Relaxed structures from a DFT study of C on Si's site next to interstitial O in SiO2 (P3221)

They can include metastable forms, forms that only their symmetry keeps from distorting, and reference structures, such as a clean host or a free molecule. Many lattices were held, and may come from another functional. Learned potentials proposed many of the starting structures, and made any amorphous part.

A supercell with the defect (1 C, 49 O and 23 Si atoms, charge +1, net moment 1 μB), relaxed in r2SCAN:
73
Lattice="0 -8.5203 -5.416 0 8.5203 -5.416 9.8384 0 -5.416" pbc="T T T"
O 8.162 0.714 -13.617
O 6.211 -1.02 -13.289
O 8.707 3.224 -13.293
Si 9.698 4.329 -12.663
Si 9.668 -4.226 -12.61
Si 7.166 0.038 -12.568
O 8.733 -3.056 -12.001
O 6.131 1.278 -12.048
O 8.825 5.519 -12.01
O 3.268 -0.697 -11.471
O 5.335 3.237 -11.384
O 7.966 -0.598 -11.334
C 5.54 1.987 -11.164
Si 3.77 -2.111 -10.85
Si 8.63 -1.988 -10.787
Si 8.749 6.615 -10.826
O 7.917 3.685 -10.442
O 7.677 -6.095 -10.177
O 2.732 2.553 -10.192
O 5.211 -1.936 -10.133
O 5.082 1.447 -10.091
O 7.578 2.45 -10.048
O 2.758 -2.63 -9.703
O 7.692 -2.589 -9.617
O 0.294 1.777 -9.614
O 7.758 6.196 -9.617
Si 3.76 1.963 -9.124
Si 8.674 -6.476 -8.973
Si 6.241 -2.356 -8.956
Si 1.325 -2.297 -9.043
Si 6.276 6.341 -9.013
Si 8.763 1.959 -8.925
O 0.731 -3.653 -8.403
O 3.277 0.609 -8.431
O 8.175 0.568 -8.407
O 5.881 4.945 -8.321
O 5.802 -3.732 -8.197
O 3.738 -5.388 -7.982
O 4.149 3.06 -8.043
O 1.453 -1.202 -7.865
O 6.304 -1.181 -7.845
O 8.769 3.076 -7.778
Si 2.35 -0.022 -7.251
Si 4.676 -4.343 -7.232
Si 7.229 -0.016 -7.222
Si 4.9 4.254 -7.25
O 1.367 1.102 -6.636
O 6.277 1.146 -6.633
O 3.858 5.328 -6.641
O 1.388 -7.389 -6.528
O 3.845 -3.196 -6.501
O 3.329 -0.616 -6.112
O 0.814 3.638 -6.134
O 0.758 -4.849 -6.026
O 8.193 -0.531 -6.04
O 5.734 3.631 -6.019
Si 1.299 2.246 -5.493
Si 1.26 -6.244 -5.394
Si 3.787 -1.993 -5.409
Si 6.225 2.218 -5.42
O 2.772 2.419 -4.872
O 5.255 -1.79 -4.781
O 0.259 -1.685 -4.774
O 0.375 6.829 -4.782
O 2.747 -2.415 -4.258
O 5.217 1.707 -4.26
O 0.297 1.777 -4.304
Si 3.734 1.945 -3.675
Si 1.279 -2.207 -3.626
O 0.788 -3.615 -3.02
O 3.24 0.603 -2.936
O 1.333 -1.122 -2.428
Si 2.308 -0.027 -1.767

A supercell with the defect (1 C, 49 O and 23 Si atoms, charge +1, net moment 1 μB), relaxed in HSE06:
73
Lattice="0 -8.5203 -5.416 0 8.5203 -5.416 9.8384 0 -5.416" pbc="T T T"
O 8.171 0.73 -13.599
O 6.219 -1.002 -13.302
O 8.716 3.238 -13.309
Si 9.705 4.33 -12.664
Si 9.678 -4.228 -12.606
Si 7.173 0.041 -12.567
O 8.741 -3.068 -11.992
O 6.139 1.27 -12.033
O 8.834 5.51 -12.001
O 3.272 -0.714 -11.483
O 5.332 3.222 -11.399
O 7.965 -0.613 -11.343
C 5.536 1.981 -11.168
Si 3.765 -2.121 -10.85
Si 8.624 -1.996 -10.787
Si 8.744 6.609 -10.826
O 7.903 3.664 -10.444
O 7.665 -6.105 -10.167
O 2.722 2.555 -10.176
O 5.194 -1.942 -10.118
O 5.071 1.451 -10.101
O 7.568 2.459 -10.029
O 2.741 -2.633 -9.717
O 7.676 -2.593 -9.629
O 0.283 1.774 -9.623
O 7.74 6.199 -9.631
Si 3.762 1.969 -9.124
Si 8.673 -6.472 -8.972
Si 6.236 -2.353 -8.956
Si 1.321 -2.292 -9.043
Si 6.269 6.351 -9.013
Si 8.761 1.962 -8.925
O 0.738 -3.642 -8.389
O 3.287 0.623 -8.42
O 8.177 0.577 -8.4
O 5.884 4.965 -8.308
O 5.807 -3.722 -8.184
O 4.168 3.068 -8.058
O 3.744 -5.369 -7.999
O 1.464 -1.191 -7.878
O 6.313 -1.174 -7.856
O 8.787 3.079 -7.785
Si 2.358 -0.021 -7.254
Si 4.681 -4.341 -7.233
Si 7.235 -0.018 -7.224
Si 4.91 4.253 -7.25
O 1.377 1.094 -6.631
O 6.284 1.134 -6.624
O 3.865 5.312 -6.629
O 1.403 -7.397 -6.513
O 3.854 -3.204 -6.491
O 3.332 -0.628 -6.123
O 8.199 -0.543 -6.053
O 0.814 3.623 -6.145
O 0.763 -4.861 -6.03
O 5.746 3.619 -6.032
Si 1.293 2.238 -5.496
Si 1.26 -6.25 -5.389
Si 3.781 -1.997 -5.41
Si 6.224 2.211 -5.421
O 2.756 2.415 -4.862
O 5.237 -1.788 -4.768
O 0.242 -1.686 -4.762
O 0.359 6.828 -4.768
O 2.73 -2.413 -4.273
O 5.203 1.712 -4.272
O 0.281 1.773 -4.32
Si 3.73 1.955 -3.676
Si 1.274 -2.199 -3.627
O 0.797 -3.601 -3.007
O 3.251 0.622 -2.919
O 1.343 -1.105 -2.443
Si 2.318 -0.026 -1.766

A supercell with the defect (1 C, 49 O and 23 Si atoms, charge +1, net moment 1 μB), relaxed in PBEsol:
73
Lattice="0 -8.5203 -5.416 0 8.5203 -5.416 9.8384 0 -5.416" pbc="T T T"
O 8.157 0.682 -13.646
O 6.187 -1.038 -13.264
O 8.694 3.197 -13.264
Si 9.686 4.328 -12.66
Si 9.655 -4.224 -12.613
Si 7.159 0.034 -12.568
O 6.14 1.295 -12.058
O 8.714 -3.041 -12.018
O 8.802 5.532 -12.027
O 3.265 -0.677 -11.451
O 5.346 3.253 -11.358
O 7.968 -0.576 -11.316
C 5.566 1.999 -11.148
Si 3.772 -2.104 -10.846
Si 8.637 -1.978 -10.786
Si 8.751 6.623 -10.826
O 7.934 3.699 -10.448
O 7.698 -6.078 -10.193
O 2.748 2.563 -10.21
O 5.231 -1.93 -10.148
O 5.102 1.438 -10.079
O 7.572 2.47 -10.074
O 2.776 -2.638 -9.681
O 7.715 -2.593 -9.598
O 0.313 1.763 -9.601
O 7.776 6.193 -9.596
Si 3.763 1.952 -9.127
Si 8.679 -6.487 -8.973
Si 6.247 -2.361 -8.954
Si 1.325 -2.301 -9.042
Si 6.277 6.334 -9.01
Si 8.756 1.961 -8.932
O 3.273 0.58 -8.453
O 0.724 -3.673 -8.422
O 8.162 0.556 -8.431
O 5.874 4.92 -8.34
O 5.812 -3.754 -8.208
O 3.729 -5.409 -7.956
O 4.129 3.039 -8.017
O 1.428 -1.213 -7.844
O 6.285 -1.189 -7.827
O 8.741 3.07 -7.767
Si 2.339 -0.021 -7.252
Si 4.681 -4.347 -7.226
Si 7.219 -0.012 -7.222
Si 4.887 4.253 -7.246
O 1.355 1.123 -6.657
O 3.836 5.34 -6.655
O 1.371 -7.378 -6.551
O 6.262 1.165 -6.649
O 3.838 -3.187 -6.514
O 3.322 -0.596 -6.095
O 0.824 3.671 -6.117
O 0.75 -4.832 -6.015
O 8.192 -0.508 -6.027
O 5.727 3.656 -5.996
Si 1.305 2.26 -5.495
Si 1.262 -6.239 -5.398
Si 3.79 -1.987 -5.407
Si 6.23 2.229 -5.417
O 2.79 2.43 -4.88
O 5.273 -1.776 -4.796
O 0.281 -1.671 -4.793
O 0.394 6.84 -4.8
O 0.303 1.773 -4.302
O 2.765 -2.432 -4.239
O 5.238 1.695 -4.242
Si 3.741 1.935 -3.671
Si 1.281 -2.218 -3.626
O 0.772 -3.639 -3.043
O 3.237 0.574 -2.956
O 1.316 -1.143 -2.408
Si 2.301 -0.032 -1.767

A supercell with the defect (1 C, 49 O and 23 Si atoms, charge +1, net moment 1 μB), relaxed in RPBE:
73
Lattice="0 -8.5203 -5.416 0 8.5203 -5.416 9.8384 0 -5.416" pbc="T T T"
O 8.141 0.664 -13.672
O 6.162 -1.056 -13.246
O 8.688 3.183 -13.245
Si 9.681 4.33 -12.655
Si 9.655 -4.227 -12.608
Si 7.148 0.029 -12.574
O 6.118 1.306 -12.08
O 8.7 -3.037 -12.033
O 8.789 5.544 -12.033
O 3.262 -0.656 -11.449
O 7.974 -0.559 -11.315
O 5.324 3.263 -11.348
C 5.547 2 -11.154
Si 3.772 -2.092 -10.848
Si 8.644 -1.972 -10.793
Si 8.749 6.631 -10.817
O 7.933 3.7 -10.414
O 7.715 -6.05 -10.204
O 5.245 -1.916 -10.167
O 2.753 2.566 -10.206
O 5.114 1.431 -10.068
O 7.613 2.433 -10.075
O 2.792 -2.631 -9.662
O 7.73 -2.591 -9.593
O 0.319 1.746 -9.597
O 7.786 6.197 -9.571
Si 3.756 1.94 -9.115
Si 8.679 -6.491 -8.974
Si 6.251 -2.356 -8.959
Si 1.326 -2.307 -9.036
Si 6.27 6.325 -9.011
Si 8.789 1.939 -8.916
O 3.266 0.552 -8.46
O 0.728 -3.695 -8.431
O 8.201 0.521 -8.426
O 5.849 4.897 -8.369
O 5.816 -3.76 -8.216
O 3.711 -5.402 -7.973
O 4.097 3.019 -7.982
O 1.401 -1.226 -7.82
O 6.271 -1.183 -7.824
O 8.746 3.047 -7.741
Si 4.666 -4.34 -7.24
Si 2.32 -0.024 -7.245
Si 7.222 -0.008 -7.222
Si 4.868 4.253 -7.245
O 1.33 1.134 -6.67
O 6.266 1.191 -6.675
O 3.812 5.349 -6.663
O 1.361 -7.358 -6.571
O 3.815 -3.172 -6.538
O 3.308 -0.579 -6.073
O 0.824 3.691 -6.097
O 0.756 -4.807 -5.992
O 8.18 -0.491 -6.001
O 5.728 3.683 -5.988
Si 1.318 2.268 -5.496
Si 1.262 -6.233 -5.396
Si 3.79 -1.982 -5.408
Si 6.241 2.245 -5.426
O 2.827 2.437 -4.924
O 5.288 -1.77 -4.819
O 0.301 -1.67 -4.813
O 0.405 6.846 -4.804
O 0.357 1.766 -4.267
O 2.785 -2.449 -4.223
O 5.261 1.687 -4.242
Si 3.752 1.934 -3.69
Si 1.287 -2.225 -3.629
O 0.773 -3.652 -3.048
O 3.238 0.567 -2.978
O 1.305 -1.143 -2.409
Si 2.295 -0.023 -1.778
